Relaxed crystal structures

Ga2GeSe (I-42d), relaxed in PBEsol:
{"group": "I-42d", "cell": {"a": 5.717, "c": 11.555}, "sites": [["Ga", "8d", 0.2301, 0.25, 0.125], ["Ge", "4a", 0, 0, 0], ["Se", "4b", 0, 0, 0.5]]}
